Relaxed surfaces of CsNi3In5 (P6/mmm)

Miller indices refer to the conventional cell with roughly a = 5.2 Å, c = 9.6 Å. A slab's termination, or an adsorbate's site, needn't be the most stable one. Unless it was free, the lattice is the bulk crystal's, which may come from another functional.

A (20-23) slab (6 Cs, 30 In and 18 Ni atoms), relaxed in r2SCAN+rVV10 with the first 21 atoms held:
54
Lattice="5.1317 0 0 2.5658 24.1024 0 0 0 29.3199" pbc="T T F"
In 5.132 16.016 12.491
Cs 2.566 19.186 12.818
In 5.132 22.356 13.145
Ni 1.283 0.494 13.743
Ni 3.849 0.494 13.743
Ni 2.566 12.546 13.743
In 5.132 12.546 13.743
In 2.566 15.196 13.725
In 2.566 9.895 13.762
In 5.132 2.735 14.342
Cs 2.566 5.905 14.669
In 5.132 9.075 14.996
In 2.566 1.916 15.576
Ni 1.283 11.316 15.595
Ni 3.849 11.316 15.595
In 5.132 20.717 15.613
In 2.566 23.368 15.595
Ni 5.132 23.368 15.595
In 2.566 13.557 16.194
Cs 5.132 16.727 16.52
In 2.566 19.897 16.847
In 5.132 4.213 8.164
In 2.566 1.402 8.357
Ni 2.566 4.042 8.363
In 5.132 0.627 9.432
In 2.566 15.075 10.017
Ni 1.254 2.932 10.051
Ni 3.877 2.932 10.051
In 5.132 12.299 10.146
Ni 5.132 14.895 10.195
In 2.566 5.155 10.685
Cs 5.132 8.331 10.842
In 2.566 11.484 11.267
In 2.566 1.729 11.908
Ni 5.132 1.719 11.892
In 5.132 4.391 11.895
Ni 3.822 13.762 11.891
Ni 6.441 13.762 11.891
In 2.566 23.167 11.903
In 5.132 7.382 17.44
In 2.566 10.095 17.418
Ni 3.858 22.103 17.374
Ni 6.406 22.103 17.374
Ni 5.132 10.08 17.464
In 5.132 12.734 17.468
In 2.566 0.256 18.087
Cs 5.132 3.46 18.398
In 2.566 6.763 18.633
In 2.566 23.524 19.04
Ni 1.256 8.867 19.215
Ni 3.876 8.867 19.215
In 5.132 11.075 19.991
Cs 2.566 14.035 20.157
In 2.566 10.2 20.927

A (10-12) slab (4 Cs, 20 In and 12 Ni atoms), relaxed in r2SCAN+rVV10 with the first 13 atoms held:
36
Lattice="5.1317 0 0 0 13.4088 0 0 0 30.3858" pbc="T T F"
In 2.566 10.612 12.627
Ni 1.283 12.748 13.529
Ni 3.849 12.748 13.529
In 0 1.476 14.432
In 2.566 8.648 14.845
Cs 2.566 4.571 15.193
In 0 11.275 15.193
Ni 2.566 11.275 15.193
In 2.566 0.494 15.541
In 0 7.666 15.954
Ni 1.283 9.802 16.857
Ni 3.849 9.802 16.857
In 2.566 11.939 17.759
In 2.566 1.145 8.408
Cs 2.566 10.66 8.652
In 0 0.173 9.214
Ni 1.26 2.262 10.271
Ni 3.872 2.262 10.271
In 2.566 4.276 11.131
In 0 11.591 11.494
Ni 0 0.82 11.843
In 2.566 0.805 11.894
Cs 0 7.493 12.014
In 0 3.489 12.228
In 0 5.673 18.153
Ni 0 8.326 18.522
In 2.566 8.324 18.502
Cs 0 1.591 18.675
In 0 10.96 18.868
In 2.566 4.763 19.226
Ni 1.257 6.866 20.177
Ni 3.875 6.866 20.177
In 0 9.058 21.109
Ni 2.566 5.526 21.692
In 0 5.331 21.855
In 2.566 8.159 22.053
